Relaxed crystal structures

CsAuSiP2 (Cmme), relaxed in r2SCAN:
{"group": "Cmme", "cell": {"a": 6.028, "b": 13.499, "c": 6.675}, "sites": [["Si", "4a", 0.25, 0, 0], ["Au", "4d", 0, 0, 0.5], ["P", "8m", 0, 0.084, 0.1893], ["Cs", "4g", 0, 0.25, 0.7412]]}

LiAg3Si2P4 (C2), relaxed in r2SCAN:
{"group": "I2", "cell": {"a": 6.525, "b": 6.509, "c": 8.573, "beta": 89.6}, "sites": [["Si", "4c", 0.7498, 0.25, 0.3751], ["P", "4c", 0.9225, -0.0012, 0.2511], ["Ag", "4c", 0.3044, 0.0002, 0.2512], ["P", "2a", 0, 0.5744, 0], ["P", "2b", 0, 0.4222, 0.5], ["Li", "2a", 0, 0.189, 0], ["Ag", "2b", 0, 0.8066, 0.5]]}

AgTlSiP2 (C2/m), relaxed in r2SCAN:
{"group": "C2/m", "cell": {"a": 12.704, "b": 5.879, "c": 6.582, "beta": 90.95}, "sites": [["Si", "4g", 0, 0.2499, 0], ["Ag", "2c", 0, 0, 0.5], ["Ag", "2d", 0, 0.5, 0.5], ["P", "4i", 0.0964, 0, 0.1864], ["P", "4i", 0.5963, 0, 0.8194], ["Tl", "4i", 0.2471, 0, 0.7983]]}

LiAg2AuSi2P4 (C2), relaxed in r2SCAN:
{"group": "I2", "cell": {"a": 6.533, "b": 6.498, "c": 8.558, "beta": 90}, "sites": [["Si", "4c", 0.7494, 0.25, 0.3755], ["P", "4c", 0.9227, -0.008, 0.2602], ["Ag", "4c", 0.304, 0.0062, 0.2488], ["P", "2a", 0, 0.5755, 0], ["P", "2b", 0, 0.4236, 0.5], ["Li", "2a", 0, 0.1867, 0], ["Au", "2b", 0, 0.799, 0.5]]}

Li3Ag5Si4P8 (P2), relaxed in r2SCAN:
{"group": "P2", "cell": {"a": 6.504, "b": 6.47, "c": 8.606, "beta": 89.78}, "sites": [["Si", "2e", 0.748, 0.25, 0.3749], ["Si", "2e", 0.2518, 0.7478, 0.8754], ["P", "2e", 0.9218, -0.002, 0.2509], ["P", "2e", 0.426, 0.4985, 0.7503], ["Ag", "2e", 0.3049, -0.0017, 0.251], ["Ag", "2e", 0.8065, 0.4991, 0.7504], ["P", "1a", 0, 0.571, 0], ["P", "1d", 0.5, 0.0722, 0.5], ["P", "1b", 0, 0.4217, 0.5], ["P", "1c", 0.5, 0.9268, 0], ["Li", "1a", 0, 0.1821, 0], ["Li", "1d", 0.5, 0.6852, 0.5], ["Ag", "1b", 0, 0.8077, 0.5], ["Li", "1c", 0.5, 0.3154, 0]]}

Li3Ag4AuSi4P8 (P2), relaxed in r2SCAN:
{"group": "P2", "cell": {"a": 6.511, "b": 6.46, "c": 8.592, "beta": 89.93}, "sites": [["Si", "2e", 0.7478, 0.25, 0.3758], ["Si", "2e", 0.252, 0.7451, 0.8749], ["P", "2e", 0.922, -0.0098, 0.2596], ["P", "2e", 0.4265, 0.496, 0.751], ["Ag", "2e", 0.3052, 0.0059, 0.2474], ["Ag", "2e", 0.8058, 0.4929, 0.7526], ["P", "1a", 0, 0.5686, 0], ["P", "1d", 0.5, 0.0729, 0.5], ["P", "1b", 0, 0.4231, 0.5], ["P", "1c", 0.5, 0.9255, 0], ["Li", "1a", 0, 0.1744, 0], ["Li", "1d", 0.5, 0.6867, 0.5], ["Au", "1b", 0, 0.7996, 0.5], ["Li", "1c", 0.5, 0.3136, 0]]}

Li3Ag5Si4P8 (I-4c2), relaxed in r2SCAN:
{"group": "I-4c2", "cell": {"a": 12.926, "c": 17.692}, "sites": [["Si", "16i", 0.1266, 0.0673, 0.0645], ["Si", "16i", 0.3763, 0.067, 0.183], ["P", "16i", 0.2033, 0.9443, -0.0028], ["P", "16i", 0.3012, 0.9354, 0.2446], ["P", "16i", 0.2556, 0.1538, 0.1193], ["P", "8f", 0, 0, 0.1399], ["P", "8g", 0, 0.5, 0.1064], ["Ag", "16i", 0.2523, 0.8469, 0.1196], ["Ag", "16i", -0.0206, 0.2155, 0.135], ["Li", "8h", 0.1344, 0.6344, 0], ["Li", "8e", 0.2166, 0.2166, 0.25], ["Ag", "8h", 0.4009, 0.9009, 0], ["Li", "8e", 0.4087, 0.4087, 0.25]]}

Li3Ag5Si4P8 (P1), relaxed in r2SCAN:
{"group": "P1", "cell": {"a": 6.494, "b": 6.486, "c": 8.609, "alpha": 90.28, "beta": 89.5, "gamma": 90.04}, "sites": [["Si", "1a", 0.75, 0.25, 0.375], ["Si", "1a", 0.2521, 0.251, 0.6247], ["Si", "1a", 0.2512, 0.7554, 0.8758], ["Si", "1a", 0.7498, 0.7545, 0.1257], ["P", "1a", 0.9295, 0.0011, 0.2511], ["P", "1a", 0.0772, 0.0017, 0.7489], ["P", "1a", 0.4235, 0.5018, 0.7519], ["P", "1a", 0.5765, 0.501, 0.2498], ["P", "1a", 0.0004, 0.5779, -0.0001], ["P", "1a", 0.5019, 0.0726, 0.5012], ["P", "1a", 0.0017, 0.4241, 0.4994], ["P", "1a", 0.5018, 0.9289, -0.0001], ["Li", "1a", 0.3136, 0.0175, 0.2498], ["Ag", "1a", 0.6936, 0.0019, 0.7488], ["Ag", "1a", 0.8068, 0.5053, 0.7501], ["Ag", "1a", 0.192, 0.5037, 0.2479], ["Li", "1a", -0.0213, 0.1912, -0.0037], ["Li", "1a", 0.5038, 0.6876, 0.503], ["Ag", "1a", 0.0008, 0.8103, 0.4995], ["Ag", "1a", 0.4989, 0.3129, -0.0002]]}
